Relaxed structures from a DFT study of these cases:
- an O vacancy with added H near the interface of amorphous Al2O3 on amorphous InGa3Zn2O8
- an O vacancy near the interface of amorphous Al2O3 on amorphous InGa3Zn2O8

They can include metastable forms and reference structures, such as a clean host or a free molecule. Learned potentials proposed many of the starting structures, and made any amorphous part.

A periodic cell (Al52Ga30HIn10O157Zn20, charge +3), relaxed in r2SCAN:
270
Lattice="11 0 0 0 11 0 0 0 25.3497" pbc="T T T"
O 7.905 9.486 0.092
Ga 5.107 4.734 0.232
Ga 8.358 3.793 0.268
O 0.252 9.884 0.258
In 2.316 3.777 0.55
Zn 7.695 0.411 0.734
Zn 3.637 0.535 0.727
Ga 9.542 9.083 0.905
O 5.738 3.024 1.028
O 3.611 5.359 1.134
Ga 3.045 7.165 1.094
O 8.88 5.355 1.195
In 10.827 6.138 1.254
O 1.335 7.734 1.327
O 3.008 2.168 1.676
O 8.927 2.701 1.65
O 0.341 0.935 1.799
Zn 10.851 2.8 1.798
O 3.204 9.996 1.838
Zn 1.322 9.762 1.949
H 5.015 6.777 1.989
O 4.52 7.644 2.101
O 8.963 10.552 2.104
O 6.258 0.379 2.153
O 9.778 7.777 2.249
O 0.782 4.423 2.281
Ga 5.984 2.128 2.589
Zn 8.017 6.246 2.737
O 5.964 5.758 2.851
Ga 10.207 0.362 3.226
Zn 8.706 3.619 3.321
O 7.372 8.01 3.281
In 7.274 10.043 3.426
Ga 2.821 2.035 3.477
Ga 3.785 9.956 3.545
O 0.285 9.819 3.63
Ga 5.698 7.499 3.723
O 4.609 2.661 3.806
O 7.203 2.482 3.93
Zn 4.73 4.757 3.875
O 0.841 6.711 3.93
Ga 10.552 8.033 3.906
Ga 1.214 4.813 4.054
O 2.893 0.402 4.263
O 9.935 1.918 4.259
O 8.697 5.207 4.306
O 5.378 9.485 4.277
O 1.686 2.948 4.527
O 3.013 5.248 4.699
O 2.908 8.866 4.947
O 8.667 10.714 4.873
Zn 1.535 10.337 5.11
Ga 8.219 1.52 5.202
Zn 2.293 7.04 5.245
O 5.037 7.172 5.387
Ga 5.455 2.488 5.506
O 5.88 4.292 5.604
O 9.88 7.989 5.58
O 0.427 4.681 5.793
Zn 10.608 2.907 5.906
O 6.524 1.05 5.967
Ga 4.472 8.791 6.1
In 7.792 4.973 6.205
O 8.651 2.824 6.518
In 2.349 3.815 6.495
Zn 10.629 6.348 6.491
Zn 4.77 5.683 6.554
O 0.469 10.311 6.647
O 4.024 2.467 6.692
In 9.078 9.576 6.688
O 4.442 10.42 6.978
O 1.413 7.166 7.058
O 7.03 9.171 7.171
O 0.909 2.419 7.426
Ga 6.224 10.807 7.36
O 9.178 5.681 7.494
O 3.378 5.125 7.704
Ga 0.828 8.755 7.694
Zn 1.465 0.545 7.785
O 6.295 5.928 7.752
O 4.138 8.057 7.911
O 8.878 0.215 8.112
Ga 4.423 1.971 8.407
O 10.111 8.669 8.367
In 8.057 2.196 8.526
O 6.117 1.216 8.617
Zn 2.884 6.672 8.753
In 6.17 7.838 8.785
O 1.949 9.611 8.821
Ga 3.811 9.828 8.758
O 3.153 0.775 8.905
Ga 0.405 2.738 9.216
Ga 5.633 4.825 9.166
O 7.234 3.964 9.314
Zn 8.861 5.096 9.283
O 9.69 3.203 9.527
O 4.518 3.346 9.622
O 5.511 9.769 9.57
O 0.257 0.89 9.735
O 1.629 3.976 9.814
Ga 9.594 10.969 9.832
Ga 9.502 7.91 9.905
O 4.863 6.295 10.009
O 7.767 7.372 9.994
Zn 1.902 0.099 10.394
O 10.047 6.235 10.407
Zn 6.297 0.273 10.542
O 2.011 6.986 10.521
O 8.194 1.027 10.563
Ga 3.106 3.381 10.804
O 9.852 9.479 10.949
In 0.754 5.41 11.18
O 3.036 9.806 11.219
O 2.474 1.793 11.513
In 9.144 2.61 11.665
Zn 7.921 6.327 11.741
Ga 4.513 6.353 11.821
Ga 2.21 8.306 11.835
O 5.329 1.05 12.03
O 0.018 3.521 12.009
O 3.548 4.69 12.04
O 8.275 4.484 12.171
O 6.145 6.892 12.436
Zn 3.692 0.181 12.474
O 10.301 1.075 12.798
Ga 1.075 1.595 12.77
Ga 9.9 9.128 12.822
O 3.499 7.481 12.924
O 8.556 7.859 12.95
O 0.676 8.343 12.976
O 0.657 5.648 13.293
O 1.979 0.074 13.43
Ga 6.204 1.875 13.386
Ga 6.799 8.261 13.532
O 8.05 2.122 13.624
O 6.014 3.692 13.632
Al 0.095 4.06 13.735
Zn 4.129 4.096 13.754
Al 7.845 4.099 13.838
O 6.614 10.056 13.752
O 1.314 2.832 14.077
Al 0.739 7.076 14.269
O 9.744 10.033 14.419
Ga 9.467 0.944 14.569
O 9.568 4.032 14.62
O 7.532 5.611 14.802
Al 3.77 7.5 14.762
O 4.236 5.705 14.97
O 3.385 9.302 15.037
O 5.551 1.377 15.101
O 5.785 7.628 15.063
Al 2.026 10.481 15.064
O 2.132 6.799 15.265
O 10.376 7.29 15.334
Al 6.523 10.866 15.287
O 3.34 3.411 15.487
Al 5.902 5.797 15.601
Al 8.816 6.499 15.726
Al 1.497 2.485 15.838
Al 2.597 5.109 15.833
O 8.11 0.379 15.914
O 10.571 1.889 15.904
Al 9.986 9.008 15.928
O 2.353 0.927 16.021
O 0.733 9.664 16.002
O 0.9 4.269 16.087
O 8.299 8.221 16.064
Al 4.845 2.696 16.166
Al 9.878 3.558 16.396
O 5.867 4.134 16.463
O 5.777 9.835 16.478
Al 6.615 8.232 16.688
Al 4.112 9.385 16.656
O 8.168 2.888 16.997
O 9.051 5.191 16.953
O 4.13 7.682 17.01
O 6.723 6.393 17.172
Al 7.366 4.44 17.37
Al 8.085 1.215 17.478
O 2.737 5.283 17.579
O 4.433 1.955 17.681
Al 1.245 9.642 17.72
O 3.03 10.196 17.681
O 1.654 2.512 17.787
Al 2.814 1.026 17.903
Al 2.909 6.968 18.041
O 10.288 9.131 18.075
O 10.428 3.473 18.212
Al 1.264 4.337 18.179
O 1.5 7.989 18.21
O 6.66 0.632 18.356
O 6.893 8.576 18.411
O 9.46 0.802 18.525
O 0.254 5.775 18.516
O 1.018 0.18 18.596
Al 0.035 1.797 18.555
Al 9.598 5.116 18.876
Al 7.345 6.893 18.899
Al 10.856 7.467 18.908
O 9.095 6.913 19.027
O 7.544 4.872 19.097
Al 5.268 1.605 19.251
Al 9.57 10.213 19.347
Al 6.515 10.094 19.351
O 3.512 0.94 19.686
O 3.478 6.758 19.707
O 4.983 9.309 19.938
O 1.961 4.234 20.027
O 6.06 2.966 20.182
O 6.114 6.605 20.211
O 8.054 9.878 20.231
O 0.589 1.864 20.261
Al 1.136 0.111 20.453
Al 6.285 4.76 20.527
Al 4.753 7.683 20.501
O 9.927 4.829 20.601
O 2.297 9.667 20.635
O 5.848 0.496 20.654
O 0.271 7.521 20.657
Al 3.941 10.535 20.698
Al 2.989 5.45 20.783
O 10.553 10.329 20.79
Al 1.411 3.025 21.219
Al 6.839 1.852 21.51
O 4.476 4.717 21.458
Al 0.168 5.841 21.469
Al 1.776 8.145 21.548
O 8.444 2.744 21.847
O 1.898 6.27 21.903
O 7.277 5.063 22.027
O 3.887 7.931 22.035
Al 7.969 9.991 21.974
Al 8.992 4.415 22.058
O 1.172 0.402 22.238
O 2.816 2.473 22.269
O 0.526 3.987 22.379
O 7.818 0.611 22.483
O 3.913 10.845 22.491
Al 4.272 3.402 22.646
Al 10.794 10.267 22.629
O 5.756 2.472 22.843
O 9.889 6.002 22.755
O 9.29 9.136 22.78
O 6.523 9.462 22.809
O 0.925 8.841 23.049
Al 2.579 0.86 23.068
Al 8.839 1.778 23.38
Al 6.734 5.742 23.532
Al 9.396 7.497 23.467
Al 5.167 10.377 23.587
Al 4.135 7.593 23.717
O 10.197 0.639 23.882
O 7.679 7.171 23.907
O 9.375 3.644 23.97
Al 0.119 3.981 24.06
O 5.109 6.173 24.067
O 4.116 3.531 24.444
Al 6.851 8.638 24.377
O 5.086 8.854 24.589
O 2.191 0.553 24.729
Al 5.878 2.273 24.657
O 2.699 7.683 24.669
O 5.173 0.64 24.81
O 7.663 1.893 24.812
O 6.827 4.513 24.784
Al 1.008 8.356 24.795
O 0.92 5.201 25.02
O 10.299 7.664 24.967
O 0.611 2.628 25.14
Al 0.472 0.762 25.261

A periodic cell (Al52Ga30HIn10O157Zn20, charge +3), relaxed in r2SCAN:
270
Lattice="11 0 0 0 11 0 0 0 25.3497" pbc="T T T"
O 7.97 9.583 0.055
O 0.254 9.93 0.248
Ga 8.412 3.819 0.295
In 2.465 3.861 0.453
Zn 7.762 0.5 0.729
Zn 3.644 0.628 0.709
Ga 9.57 9.109 0.924
O 3.75 5.515 0.959
Ga 5.462 4.81 1.086
Ga 3.093 7.281 1.145
O 5.734 2.972 1.153
O 8.996 5.358 1.229
In 10.939 6.155 1.313
O 1.329 7.782 1.3
O 3.044 2.266 1.67
O 8.999 2.699 1.653
O 3.255 10.018 1.679
O 0.377 0.939 1.817
Zn 10.937 2.826 1.796
Zn 1.369 9.946 1.931
O 6.306 0.297 2.084
O 8.995 10.554 2.12
O 0.884 4.418 2.285
O 9.775 7.805 2.329
Ga 6.007 1.973 2.67
O 5.912 5.481 2.746
O 3.915 7.719 2.73
Zn 8.265 6.391 2.765
O 7.112 7.954 2.767
Ga 10.228 0.35 3.265
Zn 8.705 3.605 3.33
Ga 5.579 7.272 3.414
Ga 3.825 9.781 3.409
In 7.283 9.936 3.376
Ga 2.826 1.983 3.463
O 0.353 9.826 3.639
O 0.893 6.671 3.818
O 7.264 2.406 3.923
O 4.642 2.5 3.876
Ga 10.683 8.062 3.943
Zn 4.782 4.553 4.021
O 2.859 0.282 4.058
Ga 1.26 4.756 4.078
O 9.966 1.887 4.307
O 8.617 5.219 4.285
O 5.427 9.6 4.289
Zn 2.7 7.101 4.431
O 1.755 2.915 4.568
O 3.076 5.208 4.649
O 8.67 10.651 4.838
O 2.986 8.873 5.005
Ga 8.246 1.475 5.23
O 5.205 7.142 5.207
Zn 1.637 10.322 5.153
Ga 5.438 2.38 5.614
O 9.954 7.96 5.593
O 5.871 4.196 5.655
O 0.467 4.67 5.791
Zn 10.608 2.913 5.944
Ga 4.67 8.816 5.983
O 6.595 1.039 6.07
In 7.769 4.969 6.23
O 8.669 2.831 6.514
Zn 4.752 5.822 6.495
In 2.369 3.831 6.561
Zn 10.714 6.317 6.583
O 3.977 2.404 6.735
In 9.067 9.532 6.666
O 0.537 10.285 6.668
O 4.514 10.426 6.945
O 7.021 9.105 7.117
O 0.901 2.446 7.448
O 1.332 7.073 7.362
O 9.183 5.681 7.483
Ga 6.288 10.767 7.467
O 3.525 5.086 7.739
O 6.296 5.937 7.681
Zn 1.454 0.573 7.777
O 4.215 8.015 7.773
Ga 0.825 8.739 7.758
O 8.757 0.199 8.06
O 10.084 8.835 8.448
Ga 4.395 1.924 8.455
In 8.02 2.211 8.519
Ga 3.828 9.778 8.63
O 6.096 1.215 8.675
Zn 2.828 6.697 8.686
In 6.171 7.794 8.773
O 3.12 0.715 8.881
O 2.008 9.504 8.891
Ga 5.51 4.809 9.047
Ga 0.367 2.725 9.243
O 7.161 3.988 9.219
Zn 8.803 5.118 9.278
O 9.648 3.201 9.532
O 5.53 9.762 9.496
O 0.234 0.843 9.674
O 4.486 3.305 9.654
O 1.612 3.964 9.801
Ga 9.567 10.907 9.757
Ga 9.5 7.905 9.923
O 4.866 6.298 9.971
O 7.776 7.316 9.975
Zn 1.895 0.032 10.369
O 10.079 6.233 10.355
O 8.196 0.994 10.54
Zn 6.278 0.265 10.558
O 2.099 6.947 10.587
Ga 3.071 3.365 10.82
O 9.806 9.473 10.976
In 0.765 5.417 11.169
O 3.021 9.81 11.298
O 2.428 1.771 11.498
In 9.117 2.585 11.658
Zn 7.852 6.313 11.743
Ga 4.447 6.369 11.772
Ga 2.199 8.305 11.872
O 5.308 1.049 12.041
O 10.995 3.517 11.983
O 3.518 4.687 12.039
O 8.253 4.477 12.167
O 6.088 6.909 12.412
Zn 3.664 0.194 12.502
O 10.279 1.089 12.819
Ga 1.055 1.596 12.781
Ga 9.863 9.115 12.835
O 3.483 7.472 12.957
O 8.516 7.842 12.961
O 0.646 8.341 12.991
O 0.628 5.645 13.29
Ga 6.178 1.883 13.393
O 1.954 0.098 13.467
Ga 6.756 8.258 13.525
O 8.025 2.126 13.625
O 5.994 3.698 13.65
Al 0.052 4.058 13.7
Zn 4.115 4.128 13.755
Al 7.825 4.101 13.84
O 6.59 10.054 13.759
O 1.275 2.849 14.085
Al 0.718 7.068 14.273
O 9.719 10.033 14.426
Ga 9.448 0.949 14.578
O 9.548 4.038 14.625
O 7.512 5.615 14.81
Al 3.75 7.504 14.78
O 4.217 5.71 14.997
O 5.529 1.381 15.109
O 5.77 7.63 15.075
O 3.359 9.309 15.057
Al 2.003 10.492 15.088
O 2.108 6.798 15.279
O 10.357 7.294 15.339
Al 6.503 10.87 15.29
O 3.317 3.417 15.489
Al 5.886 5.801 15.615
Al 8.797 6.506 15.729
Al 1.471 2.495 15.846
Al 2.581 5.111 15.846
O 8.089 0.391 15.918
O 10.549 1.898 15.923
Al 9.968 9.012 15.928
O 2.332 0.94 16.044
O 0.706 9.679 16.025
O 0.882 4.274 16.132
O 8.285 8.226 16.087
Al 4.827 2.707 16.169
Al 9.861 3.573 16.406
O 5.851 4.141 16.479
O 5.761 9.843 16.489
Al 6.596 8.238 16.699
Al 4.093 9.401 16.67
O 8.151 2.904 17.014
O 9.03 5.204 16.966
O 4.115 7.697 17.02
O 6.701 6.399 17.192
Al 7.346 4.454 17.392
Al 8.069 1.228 17.48
O 2.724 5.292 17.591
O 4.42 1.974 17.691
Al 1.225 9.659 17.741
O 3.011 10.213 17.699
O 1.633 2.519 17.809
Al 2.803 1.046 17.916
Al 2.891 6.978 18.041
O 10.277 9.143 18.103
O 10.405 3.49 18.232
Al 1.239 4.351 18.17
O 1.489 8.004 18.225
O 6.643 0.647 18.359
O 6.87 8.584 18.427
O 9.439 0.818 18.535
O 0.237 5.794 18.527
O 0.989 0.193 18.622
Al 0.015 1.813 18.565
Al 9.585 5.134 18.89
Al 7.331 6.906 18.918
Al 10.84 7.485 18.917
O 9.08 6.93 19.044
O 7.525 4.896 19.125
Al 5.263 1.624 19.259
Al 6.5 10.114 19.353
Al 9.557 10.232 19.356
O 3.514 0.963 19.698
O 3.478 6.77 19.704
O 4.963 9.341 19.932
O 1.932 4.253 20.029
O 6.063 2.987 20.192
O 8.039 9.899 20.233
O 0.554 1.883 20.28
O 6.114 6.632 20.26
Al 1.093 0.135 20.474
Al 4.739 7.713 20.488
Al 6.273 4.782 20.565
O 9.913 4.864 20.622
O 2.261 9.707 20.639
O 5.859 0.52 20.668
O 0.259 7.548 20.667
Al 3.91 10.548 20.703
Al 2.971 5.462 20.769
O 10.512 10.353 20.822
Al 1.379 3.052 21.221
O 4.456 4.717 21.438
Al 6.848 1.878 21.511
Al 0.158 5.878 21.482
Al 1.762 8.176 21.55
O 8.459 2.769 21.858
O 1.899 6.294 21.902
O 3.828 8.03 21.997
Al 7.971 10.033 21.97
Al 8.999 4.442 22.085
O 7.258 5.055 22.111
O 2.793 2.474 22.244
O 1.145 0.413 22.262
O 0.516 4.02 22.396
O 7.805 0.642 22.521
O 3.909 10.864 22.503
Al 4.267 3.373 22.596
Al 10.774 10.283 22.66
O 5.779 2.514 22.833
O 9.88 6.046 22.772
O 9.266 9.158 22.806
O 6.518 9.505 22.799
Al 2.564 0.877 23.065
O 0.909 8.849 23.067
Al 8.818 1.827 23.399
Al 9.387 7.526 23.506
Al 6.748 5.743 23.619
Al 5.209 10.484 23.586
Al 4.105 7.777 23.675
O 5.027 6.236 23.809
O 10.172 0.693 23.909
O 9.378 3.716 23.983
O 7.645 7.206 23.951
Al 0.141 4.027 24.086
H 4.49 5.448 24.067
O 4.176 3.605 24.382
Al 6.898 8.729 24.376
O 5.13 8.908 24.602
O 2.185 0.612 24.726
Al 5.795 2.43 24.677
O 2.736 7.785 24.7
O 5.168 0.748 24.794
O 7.628 2.036 24.825
Al 1.009 8.393 24.828
O 6.77 4.694 25.035
O 0.989 5.245 25.014
O 10.285 7.694 25.008
O 0.636 2.679 25.156
Al 0.471 0.815 25.256

A periodic cell (Al52Ga30HIn10O157Zn20, charge +3), relaxed in r2SCAN:
270
Lattice="11 0 0 0 11 0 0 0 25.3497" pbc="T T T"
O 0.248 9.963 0.214
Ga 8.434 3.814 0.274
In 2.456 3.836 0.444
Zn 7.346 0.27 0.548
Zn 3.756 0.527 0.634
Ga 9.499 9.14 0.788
Ga 5.357 4.787 0.869
O 9.006 5.412 1.122
O 3.695 5.49 1.103
O 5.802 3.011 1.189
In 10.96 6.192 1.222
Ga 3.109 7.281 1.151
O 1.35 7.81 1.311
O 3.058 2.211 1.626
O 9.053 2.775 1.667
Zn 10.961 2.853 1.717
O 3.219 10.031 1.721
O 0.365 0.96 1.783
Zn 1.33 9.951 1.91
O 8.89 10.565 2.02
O 6.121 0.247 2.128
O 0.874 4.45 2.231
O 9.753 7.874 2.246
Zn 8.332 6.506 2.585
Ga 5.923 1.963 2.663
O 5.819 5.431 2.764
O 3.866 7.691 2.778
O 7.055 7.923 2.777
Ga 10.136 0.395 3.134
H 6.685 5.176 3.231
Zn 8.67 3.536 3.346
In 7.245 9.93 3.328
Ga 2.75 1.945 3.4
Ga 3.769 9.792 3.445
Ga 5.519 7.443 3.57
O 0.272 9.88 3.603
O 0.759 6.68 3.803
O 7.184 2.365 3.913
O 4.553 2.504 3.857
Ga 10.605 8.122 3.892
Zn 4.562 4.531 3.992
Ga 1.154 4.748 4.031
O 2.851 0.292 4.125
O 8.141 5.207 4.082
O 9.857 1.87 4.284
O 5.384 9.436 4.277
Zn 2.571 7.114 4.382
O 1.678 2.897 4.502
O 2.927 5.225 4.636
O 8.565 10.624 4.822
O 2.889 8.864 5.022
Zn 1.542 10.347 5.127
Ga 8.141 1.43 5.223
O 5.107 7.084 5.316
O 9.832 7.961 5.524
Ga 5.342 2.36 5.587
O 5.741 4.189 5.611
O 0.297 4.634 5.703
Zn 10.498 2.861 5.94
O 6.476 0.993 6.037
Ga 4.512 8.74 6.068
In 7.636 4.96 6.183
O 8.548 2.825 6.484
In 2.247 3.787 6.491
Zn 10.623 6.325 6.503
Zn 4.644 5.71 6.565
In 8.988 9.527 6.645
O 0.441 10.295 6.639
O 3.895 2.398 6.724
O 4.423 10.375 6.969
O 6.964 9.088 7.159
O 1.205 7.097 7.316
O 0.824 2.413 7.415
O 9.08 5.671 7.392
Ga 6.195 10.743 7.465
O 3.279 5.085 7.685
O 6.212 5.86 7.721
Ga 0.735 8.762 7.733
Zn 1.418 0.537 7.777
O 4.117 7.989 7.866
O 8.737 0.219 8.028
Ga 4.349 1.945 8.44
O 10.001 8.864 8.446
In 7.999 2.198 8.522
O 6.053 1.225 8.65
Zn 2.677 6.672 8.651
Ga 3.763 9.775 8.704
In 6.115 7.773 8.792
O 1.914 9.559 8.848
O 3.088 0.732 8.896
Ga 0.359 2.712 9.228
Ga 5.593 4.789 9.182
Zn 8.827 5.113 9.22
O 7.208 3.965 9.326
O 9.648 3.202 9.507
O 5.5 9.771 9.497
O 4.465 3.332 9.633
O 0.206 0.841 9.671
Ga 9.547 10.888 9.721
O 1.593 3.944 9.809
Ga 9.457 7.912 9.929
O 4.894 6.275 10.024
O 7.743 7.296 9.972
O 10.08 6.235 10.279
Zn 1.855 0.059 10.386
Zn 6.27 0.273 10.542
O 8.188 0.992 10.52
O 2.051 6.943 10.557
Ga 3.06 3.374 10.826
O 9.792 9.474 10.971
In 0.727 5.407 11.161
O 3.018 9.799 11.229
O 2.435 1.767 11.502
In 9.121 2.582 11.651
Zn 7.848 6.303 11.751
Ga 4.473 6.357 11.815
Ga 2.199 8.295 11.841
O 5.318 1.041 12.042
O 10.987 3.518 11.99
O 3.536 4.678 12.051
O 8.273 4.482 12.18
Zn 3.675 0.172 12.472
O 6.106 6.908 12.451
O 10.296 1.078 12.813
Ga 1.071 1.577 12.795
Ga 9.878 9.123 12.833
O 3.488 7.484 12.942
O 8.537 7.844 12.95
O 0.658 8.339 12.971
O 0.636 5.645 13.276
Ga 6.199 1.869 13.398
O 1.979 0.067 13.452
O 8.047 2.12 13.619
O 6.017 3.687 13.649
Ga 6.791 8.264 13.551
Al 0.075 4.055 13.711
Zn 4.14 4.118 13.767
O 6.625 10.062 13.774
Al 7.847 4.098 13.852
O 1.31 2.847 14.074
Al 0.74 7.067 14.257
O 9.752 10.031 14.431
Ga 9.475 0.948 14.582
O 9.569 4.037 14.631
O 7.536 5.612 14.828
Al 3.773 7.505 14.775
O 4.249 5.717 14.991
O 5.56 1.382 15.119
O 5.808 7.64 15.094
O 3.405 9.308 15.051
Al 2.042 10.483 15.088
O 2.133 6.799 15.257
O 10.387 7.288 15.333
Al 6.536 10.874 15.309
O 3.346 3.424 15.495
Al 5.911 5.818 15.637
Al 8.831 6.501 15.738
Al 1.509 2.501 15.841
Al 2.6 5.122 15.849
O 8.124 0.397 15.926
O 10.584 1.901 15.911
Al 10.009 9.006 15.931
O 2.365 0.94 16.027
O 0.748 9.662 16.024
O 0.908 4.281 16.111
O 8.328 8.225 16.092
Al 4.857 2.714 16.175
Al 9.9 3.575 16.411
O 5.877 4.152 16.492
O 5.805 9.842 16.511
Al 6.652 8.246 16.729
Al 4.138 9.388 16.668
O 8.185 2.909 17.015
O 9.071 5.207 16.979
O 4.147 7.686 17.018
O 6.738 6.414 17.213
Al 7.38 4.458 17.399
Al 8.11 1.234 17.491
O 2.753 5.301 17.593
O 4.444 1.968 17.688
Al 1.263 9.641 17.743
O 3.05 10.202 17.683
O 1.677 2.525 17.792
Al 2.828 1.031 17.907
Al 2.949 6.977 18.075
O 10.323 9.139 18.12
O 10.449 3.483 18.228
Al 1.297 4.341 18.204
O 1.53 7.986 18.237
O 6.682 0.657 18.366
O 9.492 0.821 18.528
O 6.961 8.604 18.455
O 1.052 0.197 18.594
Al 0.066 1.81 18.563
O 0.285 5.77 18.595
Al 9.617 5.114 18.908
Al 7.379 6.907 18.946
Al 10.885 7.478 18.948
O 7.555 4.888 19.13
O 9.128 6.914 19.067
Al 5.283 1.633 19.252
Al 6.559 10.127 19.381
Al 9.613 10.247 19.372
O 3.537 0.95 19.7
O 3.557 6.767 19.725
O 2.04 4.22 20.033
O 5.026 9.332 19.952
O 6.054 3.001 20.207
O 0.641 1.88 20.262
O 6.175 6.636 20.292
O 8.1 9.991 20.289
Al 1.2 0.139 20.452
Al 6.316 4.788 20.589
O 9.909 4.792 20.634
Al 4.801 7.718 20.565
O 2.334 9.694 20.639
O 5.885 0.532 20.657
O 0.299 7.538 20.691
Al 3.973 10.544 20.719
Al 3.036 5.462 20.792
O 10.617 10.368 20.794
Al 1.482 3.017 21.231
Al 6.776 1.876 21.542
O 4.524 4.795 21.532
Al 0.199 5.822 21.458
Al 1.841 8.144 21.564
O 8.452 2.564 21.882
O 1.922 6.25 21.89
O 3.801 8.013 22.024
Al 7.969 9.928 22.037
Al 9.033 4.306 22.101
O 7.322 4.979 22.114
O 1.259 0.425 22.248
O 2.879 2.518 22.314
O 0.547 3.957 22.358
O 4.077 10.926 22.499
Al 10.865 10.281 22.609
Al 4.296 3.49 22.719
O 6.526 9.182 22.655
O 7.459 0.487 22.777
O 10.018 5.976 22.795
O 9.374 9.164 22.77
O 5.793 2.592 22.868
Al 2.687 0.869 23.067
O 0.994 8.863 23.061
Al 9.529 7.506 23.448
Al 8.752 1.706 23.457
Al 5.552 10.621 23.459
Al 6.826 5.784 23.598
Al 4.193 7.965 23.718
O 10.179 0.655 23.828
O 9.38 3.677 23.938
O 7.905 7.11 23.947
Al 0.142 4.042 24.031
O 5.477 6.807 24.047
Al 6.718 8.393 24.309
O 4.242 3.625 24.516
O 5.118 9.241 24.576
O 2.236 0.602 24.717
Al 5.874 2.514 24.705
O 2.805 7.825 24.734
O 5.335 0.808 24.816
Al 1.077 8.439 24.823
O 7.675 2.02 24.893
O 6.766 4.611 24.948
O 1.023 5.225 24.979
O 10.379 7.719 24.975
O 0.635 2.67 25.1
Al 0.5 0.817 25.198
O 7.815 9.419 25.321
